Mo4CoGaSe5S3 (Cm)

This crystal was built from Cr4CoGaS8 (F-43m; itself a constructed crystal) by replacing Cr by Mo, then replacing 62.5% of the S by Se in an ordered pattern.

Method
We optimised the atoms and lattice with plane-wave r2SCAN in VASP, keeping the symmetry. We then ran the hybrid HSE06 (VASP) on the result. For comparison we relaxed it with PBEsol (VASP).

Computing times, on virtual CPUs of a shared Intel Xeon server
Method | k-points | One run
r2SCAN (VASP) | 6×6×6 | not given
r2SCAN (GPAW) | 6×6×6 | 38 min on 8 CPUs
PBEsol (VASP) | 6×6×6 | not given
TASK (VASP) | 6×6×6 | not given
HSE06 (VASP) | 3×3×3 | not given
PBEsol+DMFT (w2dynamics) | 6×6×6 | not given
One run is the wall time to compute the 14-atom cell from scratch, at fixed geometry with those k-points, plus any analysis of its bands, orbitals and charges, which differs between methods. DMFT's k-points and times are for primitive cells, which can have fewer atoms, and one run covers its bands and all the iterations of its loop.

The formation energy's elemental references include the S8 molecule. The spins were started parallel, and another order may lie lower.

Properties
Band gap (eV): r2SCAN gives 0.52, HSE06 gives 1.40, PBEsol gives 0.00
Formation energy (eV/atom): r2SCAN gives −0.624, PBEsol gives −0.541
Spin moment per atom (μB): r2SCAN gives 0.14, HSE06 gives 0.14, PBEsol gives 0.14
Volume per atom (Å³): r2SCAN gives 19.26, PBEsol gives 18.61

In r2SCAN the valence edge is mainly Mo d and Co d; the conduction edge is mainly Co d and Mo d. Dynamical mean-field theory (PBEsol+DMFT in w2dynamics; U = 7.3 eV and J = 0.88 eV on Co d; U = 3.2 eV and J = 0.53 eV on Mo d; a static U of 3 eV on S p and 3 eV on Se p) describes the paramagnet at 600 K. Such results depend on U and J, and a gap is typically 0.6 eV off. The paramagnet is an insulator, whose states are 85% Mo and Co d just below the gap and 76% just above. It has a gap of about 0.5 eV and unscreened d moments of up to 1.6 μB.

Stability
At 0 K, the machine-learned potential PET-OMat-S finds no imaginary vibration at the zone centre. Its r2SCAN energy of mixing from Mo4CoGaS8 and Mo4CoGaSe8 in the F-43m structure is +21 meV/atom.

Structure
The crystal is monoclinic (Cm). Its primitive cell in extended XYZ format, in Å:
14
Lattice="-0.0595 5.1598 5.0294 5.1843 -0.0841 5.0544 5.1003 5.1003 0" pbc="T T T"
S 3.895 6.305 3.906
S 6.287 3.914 3.935
S 1.324 3.776 3.824
Se 3.945 3.939 6.265
Se 6.262 6.256 6.265
Se 3.852 1.248 3.895
Se 3.898 3.891 1.145
Se 1.209 1.202 1.145
Mo 6.678 3.523 6.552
Mo 6.583 6.603 3.55
Mo 3.597 3.618 3.55
Mo 3.538 6.663 6.515
Co 5.203 4.998 9.796
Ga 7.649 7.651 7.72